Relaxed structures: Fm-3m KCl(100) on Fm-3m LaP(100)

5 cells of KCl(100) on 5 of LaP(100), with [03-1] along [01-3]; the film is strained by −3.0% and −3.0% in the plane and +0.8% along its normal. The learned potential PET-MAD placed the film on the substrate, for up to three pairs of terminations. DFT then relaxed up to 6 Å on each side of the interface, with the rest of the substrate held and the rest of the film rigid, and the same atoms of each slab alone.

The interface (30 Cl, 30 K, 40 La and 40 P atoms), relaxed in r2SCAN+rVV10:
140
Lattice="4.2778 8.5556 0 -8.5556 4.2778 0 0 0 53.76" pbc="T T F"
P -0.001 0.009 6.79
La -2.137 2.151 6.841
P -4.279 4.287 6.79
P -0.001 4.287 6.79
La -6.415 6.429 6.841
La -2.137 6.429 6.841
La 2.141 6.429 6.841
P -4.279 8.565 6.79
P -0.001 8.565 6.79
La -2.137 10.707 6.841
La 0.003 0.008 9.785
P -2.145 2.144 9.752
La -4.275 4.286 9.785
La 0.003 4.286 9.785
P -6.423 6.421 9.752
P -2.145 6.422 9.752
P 2.133 6.421 9.752
La -4.275 8.564 9.785
La 0.003 8.564 9.785
P -2.145 10.699 9.752
P 0 0 12.765
La -2.139 2.139 12.765
P -4.278 4.278 12.765
P 0 4.278 12.765
La -6.417 6.417 12.765
La -2.139 6.417 12.765
La 2.139 6.417 12.765
P -4.278 8.556 12.765
P 0 8.556 12.765
La -2.139 10.694 12.765
La 0 0 15.79
P -2.139 2.139 15.79
La -4.278 4.278 15.79
La 0 4.278 15.79
P -6.417 6.417 15.79
P -2.139 6.417 15.79
P 2.139 6.417 15.79
La -4.278 8.556 15.79
La 0 8.556 15.79
P -2.139 10.694 15.79
P 0 0 18.814
La -2.139 2.139 18.814
P -4.278 4.278 18.814
P 0 4.278 18.814
La -6.417 6.417 18.814
La -2.139 6.417 18.814
La 2.139 6.417 18.814
P -4.278 8.556 18.814
P 0 8.556 18.814
La -2.139 10.694 18.814
La 0 0 21.839
P -2.139 2.139 21.839
La -4.278 4.278 21.839
La 0 4.278 21.839
P -6.417 6.417 21.839
P -2.139 6.417 21.839
P 2.139 6.417 21.839
La -4.278 8.556 21.839
La 0 8.556 21.839
P -2.139 10.694 21.839
La -2.141 2.134 24.862
P -4.283 4.278 24.865
P -0.002 4.265 24.878
La -6.423 6.43 24.853
La -2.116 6.416 24.877
La 2.116 6.407 24.875
P -4.278 8.551 24.875
P 0.004 8.555 24.872
La -2.127 10.67 24.854
P -4.271 12.824 24.862
La -4.251 12.808 27.74
P -2.144 2.134 27.825
La -4.3 4.289 27.755
P -6.393 6.424 27.83
La -4.281 8.554 27.8
P -2.157 10.66 27.831
La -0.024 4.23 27.894
P -2.114 6.389 27.853
P 2.122 6.432 27.85
La 0.029 8.573 27.9
Cl 0.418 9.209 31.049
Cl -0.317 3.355 31.05
K -3.303 3.687 31.328
Cl -6.362 4.135 31.304
K 0.052 6.285 31.324
K -5.935 7.075 31.291
K 3.41 8.83 31.346
K -2.518 9.732 31.299
Cl -2.979 6.717 31.525
Cl -5.468 10.067 31.468
K -0.359 3.293 34.409
Cl -3.351 3.663 34.417
K -6.36 4.128 34.425
Cl 0.057 6.268 34.448
Cl 3.457 8.859 34.413
K 0.462 9.24 34.414
K -2.96 6.698 34.512
Cl -5.961 7.109 34.471
Cl -2.491 9.7 34.468
K -5.488 10.101 34.489
Cl -0.378 3.271 37.586
K -3.372 3.698 37.586
Cl -6.366 4.126 37.586
K 0.05 6.265 37.586
Cl -2.944 6.693 37.586
K -5.939 7.12 37.586
K 3.473 8.832 37.586
Cl 0.478 9.259 37.586
K -2.516 9.687 37.586
Cl -5.511 10.115 37.586
K -0.378 3.271 40.73
Cl -3.372 3.698 40.73
K -6.366 4.126 40.73
Cl 0.05 6.265 40.73
K -2.944 6.693 40.73
Cl -5.939 7.12 40.73
Cl 3.473 8.832 40.73
K 0.478 9.259 40.73
Cl -2.516 9.687 40.73
K -5.511 10.115 40.73
Cl -0.369 3.275 43.873
K -3.362 3.703 43.872
Cl -6.358 4.13 43.873
K 0.06 6.27 43.872
Cl -2.936 6.697 43.873
K -5.929 7.126 43.872
K 3.482 8.837 43.872
Cl 0.486 9.264 43.873
K -2.506 9.692 43.872
Cl -5.503 10.119 43.873
K -0.373 3.273 46.989
Cl -3.368 3.701 47.014
K -6.362 4.129 46.989
Cl 0.054 6.268 47.014
K -2.94 6.696 46.989
Cl -5.935 7.123 47.014
Cl 3.477 8.835 47.014
K 0.482 9.262 46.989
Cl -2.512 9.69 47.014
K -5.506 10.118 46.989

The strained slab of Fm-3m KCl(100) alone (30 Cl and 30 K atoms), relaxed in r2SCAN+rVV10:
60
Lattice="4.2778 8.5556 0 -8.5556 4.2778 0 0 0 28.8" pbc="T T F"
Cl -0.375 3.276 6.544
Cl -6.364 4.132 6.545
Cl 0.48 9.266 6.542
K -3.368 3.704 6.568
K 0.054 6.271 6.576
Cl -2.94 6.699 6.564
K -5.937 7.126 6.576
K 3.474 8.838 6.577
K -2.515 9.694 6.576
Cl -5.51 10.12 6.559
K -0.377 3.276 9.687
Cl -3.374 3.698 9.689
K -6.366 4.127 9.683
Cl 0.05 6.267 9.693
K -2.947 6.694 9.703
Cl -5.941 7.122 9.692
Cl 3.473 8.835 9.691
K 0.478 9.258 9.683
Cl -2.517 9.688 9.693
K -5.507 10.116 9.697
Cl -0.383 3.273 12.83
K -3.378 3.7 12.83
Cl -6.372 4.128 12.83
K 0.045 6.267 12.83
Cl -2.95 6.695 12.83
K -5.944 7.123 12.83
K 3.467 8.834 12.83
Cl 0.472 9.262 12.83
K -2.522 9.689 12.83
Cl -5.516 10.117 12.83
K -0.383 3.273 15.974
Cl -3.378 3.7 15.974
K -6.372 4.128 15.974
Cl 0.045 6.267 15.974
K -2.95 6.695 15.974
Cl -5.944 7.123 15.974
Cl 3.467 8.834 15.974
K 0.472 9.262 15.974
Cl -2.522 9.689 15.974
K -5.516 10.117 15.974
Cl -0.375 3.277 19.117
K -3.368 3.706 19.116
Cl -6.364 4.133 19.117
K 0.055 6.272 19.116
Cl -2.942 6.699 19.117
K -5.934 7.128 19.116
K 3.477 8.839 19.116
Cl 0.481 9.266 19.117
K -2.512 9.694 19.116
Cl -5.508 10.122 19.117
K -0.379 3.275 22.233
K -6.368 4.131 22.233
K -2.945 6.698 22.233
K 0.477 9.264 22.233
K -5.512 10.12 22.233
Cl -3.373 3.703 22.258
Cl 0.049 6.27 22.258
Cl -5.94 7.126 22.258
Cl 3.471 8.837 22.258
Cl -2.518 9.692 22.258
